Relaxed structures from a DFT study of N,N'-dimethylacetamidine adsorbed on hydroxylated α-Al2O3(0001), with 15.3 bridging OH per nm²

They can include metastable forms and reference structures, such as a clean host or a free molecule. Learned potentials proposed many of the starting structures, and made any amorphous part.

The free adsorbate (C4H10N2), relaxed in r2SCAN+rVV10:
16
C4H10N2
C -1.727 1.315 -0.014
N -0.329 0.97 0.119
C -0.005 -0.262 -0.011
C -0.951 -1.387 -0.33
N 1.3 -0.635 0.187
C 2.327 0.367 0.363
H -1.839 2.394 0.095
H -2.146 1.039 -0.992
H -2.355 0.841 0.752
H -1.715 -1.465 0.446
H -1.471 -1.191 -1.269
H -0.443 -2.348 -0.405
H 1.578 -1.521 -0.195
H 2.093 0.981 1.232
H 2.401 1.037 -0.499
H 3.281 -0.134 0.522

A slab (Al49C4H31N2O84), relaxed in r2SCAN+rVV10 with the first 35 atoms held:
170
Lattice="12.5758 0 0 -6.2879 10.891 0 0 0 28" pbc="T T F"
Al 0.001 0 5
Al 8.085 1.556 5
Al 3.594 3.112 5
Al -0.897 4.668 5
Al 7.187 6.224 5
Al 2.696 7.78 5
Al -1.796 9.335 5
O 11.002 0.59 5.137
O 1.299 1.069 5.137
O 3.871 1.453 5.137
O 6.511 2.146 5.137
O 9.383 2.625 5.137
O -0.621 3.009 5.137
O 2.019 3.702 5.137
O 4.892 4.181 5.137
O 7.464 4.565 5.137
O -2.472 5.258 5.137
O 0.401 5.737 5.137
O 2.972 6.121 5.137
O 5.612 6.814 5.137
O -4.091 7.293 5.137
O -1.519 7.677 5.137
O 1.121 8.369 5.137
O 3.994 8.848 5.137
O 6.565 9.233 5.137
O -3.37 9.925 5.137
O -0.498 10.404 5.137
O 2.074 10.789 5.137
Al 5.391 1.038 6.002
Al 0.899 2.594 6.002
Al 8.984 4.149 6.002
Al 4.492 5.705 6.002
Al 0.001 7.261 6.002
Al -4.49 8.817 6.002
Al 3.594 10.373 6.002
Al 2.695 0.52 6.281
Al 10.78 2.075 6.28
Al 6.288 3.631 6.282
Al 1.798 5.186 6.281
Al -2.694 6.742 6.28
Al 5.391 8.298 6.281
Al 0.899 9.855 6.28
O 4.274 0.065 7.281
O 6.788 0.559 7.278
O 9.597 0.933 7.278
O -0.218 1.622 7.277
O 2.298 2.116 7.277
O 5.105 2.488 7.281
O 7.868 3.177 7.281
O 10.381 3.671 7.278
O 0.614 4.046 7.277
O 3.378 4.733 7.281
O 5.891 5.226 7.28
O 8.7 5.601 7.28
O -1.114 6.289 7.281
O 1.4 6.782 7.279
O 4.21 7.156 7.279
O 6.971 7.844 7.281
O -3.092 8.338 7.279
O -0.283 8.712 7.278
O 2.479 9.4 7.28
O 4.993 9.894 7.278
O -4.774 10.266 7.278
Al 0.002 0.001 8.15
Al 8.085 1.554 8.149
Al -0.896 4.665 8.149
Al -1.795 9.335 8.145
Al 3.593 3.11 8.16
Al 7.187 6.222 8.152
Al 2.699 7.777 8.15
Al 5.383 1.041 8.613
Al 0.898 2.592 8.611
Al 8.979 4.15 8.611
Al 4.49 5.701 8.614
Al 0.001 7.26 8.608
Al -4.494 8.82 8.613
Al 3.592 10.372 8.609
O 8.362 0.121 9.462
O 11.183 0.475 9.465
O 1.105 0.958 9.451
O 3.865 1.67 9.468
O 6.695 2.033 9.469
O 9.197 2.521 9.465
O -0.621 3.235 9.463
O 2.203 3.594 9.462
O 4.704 4.073 9.472
O 7.462 4.789 9.466
O -2.289 5.146 9.468
O 0.214 5.634 9.467
O 2.972 6.344 9.464
O 5.796 6.701 9.472
O 8.299 7.189 9.466
O -1.518 7.899 9.461
O 1.306 8.256 9.467
O 3.807 8.743 9.466
O 6.563 9.452 9.466
O -3.188 9.812 9.477
O -0.682 10.299 9.463
Al 2.679 0.519 10.406
Al 10.782 2.071 10.38
Al 6.286 3.629 10.391
Al 1.801 5.18 10.383
Al -2.695 6.742 10.378
Al 5.391 8.297 10.388
Al 0.906 9.854 10.378
Al 12.557 0.015 10.719
Al 8.063 1.578 10.72
Al 3.565 3.116 10.742
Al -0.921 4.688 10.72
Al 7.164 6.245 10.725
Al 2.674 7.797 10.721
Al -1.809 9.35 10.706
O 6.944 0.44 11.612
H 4.819 0.623 11.644
O 9.604 1.1 11.568
O -0.422 1.547 11.614
O 2.427 1.997 11.571
H 0.341 2.151 11.611
O 5.119 2.647 11.565
O 7.665 3.098 11.631
O -2.044 3.555 11.612
H 8.419 3.711 11.65
O 0.617 4.219 11.577
O 3.17 4.65 11.632
O 6.041 5.111 11.613
H 3.929 5.257 11.649
O 8.709 5.771 11.568
O -1.318 6.212 11.63
O 1.554 6.664 11.616
H -0.56 6.821 11.642
O 4.214 7.323 11.57
O 6.766 7.767 11.634
O -2.928 8.224 11.615
O -0.269 8.874 11.565
O 2.274 9.32 11.628
O 5.141 9.778 11.613
H 3.03 9.932 11.649
O -4.78 10.459 11.601
O -2.198 10.868 11.629
H 7.509 8.394 11.668
H 7.361 0.153 12.428
H -1.628 3.257 12.425
H 6.431 4.816 12.438
H 1.98 6.367 12.424
H -2.498 7.885 12.403
H 5.563 9.497 12.43
H 9.77 1.373 12.469
H 2.509 1.732 12.506
H 5.269 2.862 12.484
H 0.773 4.533 12.468
H 8.873 6.036 12.473
H 4.381 7.598 12.471
H -0.069 9.162 12.455
H -4.691 10.867 12.48
H -2.566 10.41 13.341
H 0.64 2.513 13.969
N 1.962 0.939 14.16
H -1.454 8.59 14.252
N -2.767 10.186 14.327
C 0.919 1.774 14.72
H -3.096 8.118 14.711
C -2.332 8.902 14.818
C -3.794 10.886 14.868
H 0.007 1.215 14.966
H 1.241 2.314 15.619
H -2.039 8.945 15.869
H -4.604 9.476 16.263
C -4.214 10.497 16.257
H 1.305 0.269 16.64
H -3.361 10.517 16.938

A slab (Al49C4H31N2O84), relaxed in r2SCAN+rVV10 with the first 35 atoms held:
170
Lattice="12.5758 0 0 -6.2879 10.891 0 0 0 28" pbc="T T F"
Al 0.001 0 5
Al 8.085 1.556 5
Al 3.594 3.112 5
Al -0.897 4.668 5
Al 7.187 6.224 5
Al 2.696 7.78 5
Al -1.796 9.335 5
O 11.002 0.59 5.137
O 1.299 1.069 5.137
O 3.871 1.453 5.137
O 6.511 2.146 5.137
O 9.383 2.625 5.137
O -0.621 3.009 5.137
O 2.019 3.702 5.137
O 4.892 4.181 5.137
O 7.464 4.565 5.137
O -2.472 5.258 5.137
O 0.401 5.737 5.137
O 2.972 6.121 5.137
O 5.612 6.814 5.137
O -4.091 7.293 5.137
O -1.519 7.677 5.137
O 1.121 8.369 5.137
O 3.994 8.848 5.137
O 6.565 9.233 5.137
O -3.37 9.925 5.137
O -0.498 10.404 5.137
O 2.074 10.789 5.137
Al 5.391 1.038 6.002
Al 0.899 2.594 6.002
Al 8.984 4.149 6.002
Al 4.492 5.705 6.002
Al 0.001 7.261 6.002
Al -4.49 8.817 6.002
Al 3.594 10.373 6.002
Al 2.697 0.52 6.281
Al 10.78 2.074 6.28
Al 6.288 3.631 6.282
Al 1.797 5.186 6.28
Al -2.694 6.743 6.281
Al 5.392 8.298 6.281
Al 0.897 9.856 6.281
O 4.275 0.067 7.279
O 6.789 0.56 7.276
O 9.599 0.934 7.278
O -0.215 1.62 7.28
O 2.296 2.117 7.275
O 5.106 2.491 7.279
O 7.87 3.178 7.281
O 10.382 3.67 7.277
O 0.613 4.046 7.278
O 3.375 4.736 7.282
O 5.89 5.228 7.279
O 8.7 5.6 7.281
O -1.114 6.288 7.281
O 1.398 6.783 7.282
O 4.207 7.156 7.281
O 6.972 7.843 7.282
O -3.089 8.336 7.28
O -0.285 8.711 7.281
O 2.478 9.401 7.279
O 4.994 9.894 7.276
O -4.771 10.266 7.278
Al -0.899 4.665 8.146
Al 2.695 7.782 8.146
Al -6.281 10.887 8.149
Al 8.084 1.554 8.153
Al 3.593 3.111 8.155
Al 7.188 6.221 8.153
Al -1.796 9.34 8.156
Al 5.385 1.045 8.615
Al 0.9 2.587 8.61
Al 8.976 4.147 8.611
Al 4.487 5.706 8.612
Al -0.002 7.265 8.608
Al -4.485 8.816 8.614
Al 3.594 10.377 8.607
O 8.367 0.13 9.456
O 11.192 0.471 9.464
O 1.118 0.959 9.465
O 3.859 1.679 9.456
O 6.701 2.041 9.462
O 9.202 2.522 9.469
O -0.625 3.224 9.459
O 2.199 3.594 9.461
O 4.696 4.081 9.466
O 7.46 4.789 9.467
O -2.291 5.138 9.47
O 0.205 5.633 9.471
O 2.962 6.353 9.472
O 5.795 6.701 9.471
O 8.302 7.186 9.472
O -1.512 7.886 9.474
O 1.3 8.267 9.474
O 3.814 8.744 9.458
O 6.569 9.45 9.462
O -3.178 9.801 9.473
O -0.682 10.3 9.459
Al 2.709 0.514 10.404
Al 10.785 2.055 10.383
Al 6.278 3.63 10.394
Al 1.788 5.186 10.367
Al -2.69 6.735 10.389
Al 5.397 8.294 10.385
Al 0.902 9.89 10.389
Al 12.567 0.011 10.716
Al 8.072 1.593 10.729
Al 3.562 3.132 10.732
Al -0.937 4.647 10.714
Al 7.167 6.24 10.727
Al 2.685 7.823 10.706
Al -1.785 9.338 10.732
O 5.111 2.675 11.538
O 6.933 0.481 11.587
H 4.833 0.604 11.616
O 9.612 1.086 11.56
O -0.411 1.531 11.625
O 2.443 2.004 11.615
H 0.359 2.126 11.634
O 7.666 3.11 11.637
O 10.53 3.524 11.614
O 0.623 4.227 11.551
O 3.143 4.684 11.616
O 6.032 5.12 11.608
H 3.907 5.287 11.638
O 8.71 5.766 11.575
O 1.489 6.734 11.616
O 4.203 7.323 11.573
O 6.767 7.763 11.632
O -2.904 8.208 11.629
O -0.245 9.008 11.643
O 2.293 9.342 11.608
O 5.15 9.773 11.608
H 3.041 9.962 11.634
O -4.762 10.428 11.571
O -2.201 10.872 11.601
H 8.412 3.734 11.652
O -1.334 6.154 11.651
H -0.493 6.627 11.66
H 7.512 8.388 11.655
H 0.186 8.176 11.862
H 7.224 0.094 12.415
H -1.639 3.236 12.435
H 6.394 4.796 12.435
H 1.868 6.433 12.447
H -2.484 7.926 12.446
H 5.556 9.49 12.431
H 9.787 1.327 12.469
H 2.741 1.811 12.518
H 5.306 2.719 12.481
H 0.83 4.356 12.475
H 8.865 6.05 12.475
H 4.361 7.618 12.47
H -4.614 10.728 12.468
H 3.705 3.95 13.821
H -3.17 10.198 13.819
H -0.854 10.458 13.789
N 3.346 1.302 14.517
N 5.211 2.631 14.452
H 1.686 0.052 14.576
C 5.574 0.228 14.649
C 4.625 1.387 14.552
C 4.412 3.831 14.643
H 5.079 4.693 14.646
C -3.513 10.863 14.623
H 6.615 0.552 14.675
H 6.174 2.676 14.739
H 3.852 3.791 15.581
H -3.273 10.381 15.579
H -0.919 10.538 15.551

A slab (Al49C4H31N2O84), relaxed in r2SCAN+rVV10 with the first 35 atoms held:
170
Lattice="12.5758 0 0 -6.2879 10.891 0 0 0 28" pbc="T T F"
Al 0.001 0 5
Al 8.085 1.556 5
Al 3.594 3.112 5
Al -0.897 4.668 5
Al 7.187 6.224 5
Al 2.696 7.78 5
Al -1.796 9.335 5
O 11.002 0.59 5.137
O 1.299 1.069 5.137
O 3.871 1.453 5.137
O 6.511 2.146 5.137
O 9.383 2.625 5.137
O -0.621 3.009 5.137
O 2.019 3.702 5.137
O 4.892 4.181 5.137
O 7.464 4.565 5.137
O -2.472 5.258 5.137
O 0.401 5.737 5.137
O 2.972 6.121 5.137
O 5.612 6.814 5.137
O -4.091 7.293 5.137
O -1.519 7.677 5.137
O 1.121 8.369 5.137
O 3.994 8.848 5.137
O 6.565 9.233 5.137
O -3.37 9.925 5.137
O -0.498 10.404 5.137
O 2.074 10.789 5.137
Al 5.391 1.038 6.002
Al 0.899 2.594 6.002
Al 8.984 4.149 6.002
Al 4.492 5.705 6.002
Al 0.001 7.261 6.002
Al -4.49 8.817 6.002
Al 3.594 10.373 6.002
Al 2.696 0.518 6.28
Al 10.78 2.075 6.282
Al 6.29 3.631 6.281
Al 1.796 5.188 6.28
Al -2.694 6.742 6.282
Al 5.391 8.298 6.281
Al 0.898 9.855 6.281
O 4.274 0.067 7.28
O 6.788 0.56 7.278
O 9.598 0.933 7.281
O -0.216 1.62 7.281
O 2.294 2.115 7.277
O 5.105 2.488 7.278
O 7.87 3.176 7.282
O 10.384 3.669 7.28
O 0.612 4.044 7.278
O 3.377 4.734 7.277
O 5.893 5.226 7.277
O 8.702 5.598 7.281
O -1.115 6.291 7.279
O 1.4 6.784 7.277
O 4.211 7.157 7.278
O 6.972 7.842 7.283
O -3.092 8.339 7.279
O -0.284 8.714 7.278
O 2.48 9.401 7.28
O 4.993 9.894 7.279
O -4.775 10.268 7.28
Al 3.592 3.113 8.141
Al -6.286 10.889 8.149
Al 8.085 1.554 8.153
Al -0.897 4.67 8.155
Al 7.192 6.218 8.154
Al 2.698 7.778 8.15
Al -1.796 9.336 8.152
Al 5.383 1.042 8.614
Al 0.897 2.594 8.607
Al 8.985 4.147 8.617
Al 4.494 5.704 8.608
Al -0.003 7.269 8.611
Al -4.489 8.811 8.613
Al 3.589 10.372 8.611
O 8.361 0.122 9.465
O 11.185 0.47 9.472
O 1.102 0.964 9.473
O 3.85 1.678 9.456
O 6.694 2.034 9.471
O 9.203 2.518 9.472
O -0.614 3.218 9.473
O 2.198 3.606 9.461
O 4.708 4.073 9.458
O 7.465 4.782 9.469
O -2.278 5.135 9.473
O 0.213 5.637 9.457
O 2.977 6.352 9.456
O 5.802 6.693 9.468
O 8.306 7.181 9.469
O -1.52 7.905 9.464
O 1.307 8.266 9.464
O 3.812 8.743 9.467
O 6.564 9.445 9.466
O -3.193 9.815 9.47
O -0.688 10.304 9.465
Al 2.682 0.527 10.397
Al 10.789 2.067 10.393
Al 6.288 3.623 10.407
Al 1.799 5.221 10.376
Al -2.678 6.733 10.389
Al 5.393 8.274 10.387
Al 0.896 9.858 10.388
Al 8.066 1.578 10.724
Al 3.577 3.132 10.693
Al -0.886 4.672 10.733
Al 7.178 6.23 10.727
Al 2.681 7.816 10.724
Al -1.826 9.366 10.722
Al 6.252 10.866 10.716
O 5.097 2.651 11.549
O 4.051 0.006 11.61
O 6.939 0.45 11.612
H 4.787 0.64 11.638
O 9.608 1.098 11.572
O 2.39 2.061 11.61
O 7.668 3.096 11.633
O -2.002 3.538 11.626
O 0.664 4.316 11.621
O 3.191 4.665 11.608
O 6.038 5.109 11.608
H 3.952 5.271 11.639
O 8.721 5.755 11.57
O -1.304 6.203 11.62
O 1.534 6.699 11.575
H -0.546 6.812 11.642
O 4.214 7.306 11.564
O 6.772 7.751 11.632
O -2.937 8.22 11.614
O -0.285 8.895 11.572
O 2.273 9.331 11.631
O 5.134 9.742 11.611
O -4.772 10.445 11.577
O -0.437 1.473 11.666
H 0.418 1.918 11.72
H 1.065 3.443 11.721
H 8.411 3.721 11.653
H 7.527 8.363 11.656
H 3.021 9.953 11.653
H 7.336 0.166 12.439
H 6.385 4.804 12.45
H 1.815 6.373 12.431
H -2.529 7.933 12.435
H 5.536 9.465 12.437
H 9.765 1.377 12.474
H 2.792 1.918 12.507
H 5.122 2.775 12.502
H -1.591 3.27 12.451
H 8.887 6.011 12.477
H 4.383 7.558 12.471
H -0.113 9.158 12.475
H -4.585 10.723 12.475
H 2.525 4.146 13.321
H 4.583 0.32 14.041
H 0.647 5.227 13.96
N 3.508 2.079 14.167
N 2.247 3.974 14.291
C 4.135 0.945 14.813
C 1.144 4.754 14.807
C 2.774 2.877 14.88
H 0.399 4.125 15.302
H 3.428 0.317 15.374
H 4.928 1.245 15.512
H 1.464 5.528 15.514
C 2.479 2.659 16.338
H 1.76 1.844 16.463
H 2.077 3.547 16.819
H 3.389 2.361 16.857

A slab (Al49C4H31N2O84), relaxed in r2SCAN+rVV10 with the first 35 atoms held:
170
Lattice="12.5758 0 0 -6.2879 10.891 0 0 0 28" pbc="T T F"
Al 0.001 0 5
Al 8.085 1.556 5
Al 3.594 3.112 5
Al -0.897 4.668 5
Al 7.187 6.224 5
Al 2.696 7.78 5
Al -1.796 9.335 5
O 11.002 0.59 5.137
O 1.299 1.069 5.137
O 3.871 1.453 5.137
O 6.511 2.146 5.137
O 9.383 2.625 5.137
O -0.621 3.009 5.137
O 2.019 3.702 5.137
O 4.892 4.181 5.137
O 7.464 4.565 5.137
O -2.472 5.258 5.137
O 0.401 5.737 5.137
O 2.972 6.121 5.137
O 5.612 6.814 5.137
O -4.091 7.293 5.137
O -1.519 7.677 5.137
O 1.121 8.369 5.137
O 3.994 8.848 5.137
O 6.565 9.233 5.137
O -3.37 9.925 5.137
O -0.498 10.404 5.137
O 2.074 10.789 5.137
Al 5.391 1.038 6.002
Al 0.899 2.594 6.002
Al 8.984 4.149 6.002
Al 4.492 5.705 6.002
Al 0.001 7.261 6.002
Al -4.49 8.817 6.002
Al 3.594 10.373 6.002
Al 2.696 0.52 6.28
Al 10.78 2.075 6.281
Al 6.289 3.631 6.281
Al 1.797 5.187 6.282
Al -2.694 6.742 6.281
Al 5.39 8.298 6.281
Al 0.899 9.854 6.281
O 4.276 0.065 7.281
O 6.79 0.559 7.28
O 9.597 0.932 7.279
O -0.216 1.621 7.278
O 2.298 2.115 7.276
O 5.107 2.489 7.279
O 7.868 3.177 7.281
O 10.38 3.671 7.277
O 0.615 4.045 7.279
O 3.378 4.733 7.28
O 5.89 5.227 7.278
O 8.699 5.601 7.277
O -1.114 6.289 7.281
O 1.399 6.782 7.28
O 4.208 7.156 7.28
O 6.97 7.845 7.28
O -3.092 8.339 7.278
O -0.282 8.712 7.28
O 2.478 9.4 7.282
O 4.992 9.893 7.278
O -4.775 10.268 7.279
Al 0 0 8.148
Al 3.594 3.11 8.149
Al 7.188 6.222 8.148
Al 8.088 1.555 8.153
Al -0.899 4.665 8.155
Al 2.696 7.778 8.154
Al -1.794 9.334 8.15
Al 5.39 1.038 8.611
Al 0.893 2.597 8.611
Al 8.982 4.149 8.612
Al 4.488 5.706 8.612
Al -0.002 7.258 8.612
Al -4.494 8.818 8.609
Al 3.591 10.373 8.613
O 8.362 0.12 9.468
O 11.184 0.477 9.468
O 1.115 0.965 9.462
O 3.872 1.676 9.464
O 6.695 2.033 9.47
O 9.195 2.519 9.467
O -0.631 3.229 9.456
O 2.21 3.588 9.463
O 4.708 4.077 9.467
O 7.462 4.789 9.461
O -2.288 5.148 9.464
O 0.212 5.629 9.468
O 2.97 6.343 9.467
O 5.795 6.702 9.469
O 8.297 7.19 9.463
O -1.519 7.901 9.465
O 1.303 8.256 9.473
O 3.806 8.743 9.468
O 6.564 9.456 9.463
O -3.186 9.813 9.468
O -0.683 10.3 9.469
Al 2.696 0.519 10.38
Al 10.779 2.076 10.401
Al 6.293 3.629 10.383
Al 1.794 5.182 10.391
Al -2.694 6.739 10.38
Al 5.39 8.297 10.386
Al 0.901 9.852 10.388
Al 12.554 0.018 10.714
Al 8.066 1.575 10.726
Al 3.575 3.135 10.719
Al -0.919 4.678 10.731
Al 7.162 6.245 10.718
Al 2.672 7.796 10.728
Al -1.819 9.356 10.721
O 0.633 4.206 11.536
O 6.942 0.442 11.617
H 4.827 0.599 11.646
O 9.604 1.103 11.584
O -0.414 1.541 11.611
O 2.455 2 11.616
H 0.326 2.171 11.597
O 5.116 2.655 11.569
O 7.668 3.102 11.629
O -2.049 3.556 11.602
H 8.429 3.708 11.631
O 3.175 4.652 11.636
O 6.044 5.11 11.614
O 8.704 5.771 11.56
O -1.318 6.214 11.625
O 1.543 6.667 11.609
H -0.557 6.821 11.616
O 4.216 7.322 11.572
O 6.764 7.766 11.628
O -2.945 8.223 11.608
H 7.519 8.379 11.647
O -0.281 8.881 11.577
O 2.273 9.319 11.633
O 5.145 9.779 11.611
O -4.767 10.437 11.566
O -2.218 10.879 11.63
H 3.926 5.269 11.652
H 3.024 9.936 11.656
H 7.357 0.157 12.434
H 2.888 1.687 12.414
H 6.462 4.817 12.428
H 1.913 6.346 12.434
H -2.545 7.933 12.431
H 5.548 9.492 12.433
H 9.775 1.403 12.477
H 5.285 2.93 12.47
H -1.752 3.378 12.507
H 0.851 4.219 12.472
H 8.858 6.032 12.467
H 4.381 7.594 12.474
H -0.122 9.181 12.472
H -4.606 10.713 12.468
H 0.2 1.96 13.782
H -0.465 6.561 13.909
H 9.091 4.274 14.062
H -2.557 5.782 14.13
N 0.808 3.82 14.536
N -1.476 3.978 14.503
H 1.774 1.99 14.604
C 0.754 2.371 14.626
C -0.343 4.566 14.632
C -2.674 4.788 14.581
C -0.129 6.043 14.81
H 1.641 4.26 14.889
H 0.921 6.287 14.976
H 0.262 2.05 15.549
H 9.591 4.928 15.623
H -0.71 6.416 15.655

The free adsorbate (C4H10N2), relaxed in r2SCAN+rVV10:
16
C4H10N2
C -1.518 1.946 -0.418
N -0.444 1.132 -0.945
C 0.089 0.233 -0.209
C -0.313 -0.148 1.189
N 1.183 -0.442 -0.715
C 1.513 -1.798 -0.326
H -1.833 2.649 -1.188
H -2.4 1.359 -0.132
H -1.215 2.536 0.457
H 0.553 -0.168 1.852
H -1.043 0.549 1.589
H -0.754 -1.148 1.203
H 1.318 -0.224 -1.692
H 0.731 -2.529 -0.574
H 1.705 -1.856 0.745
H 2.428 -2.092 -0.837
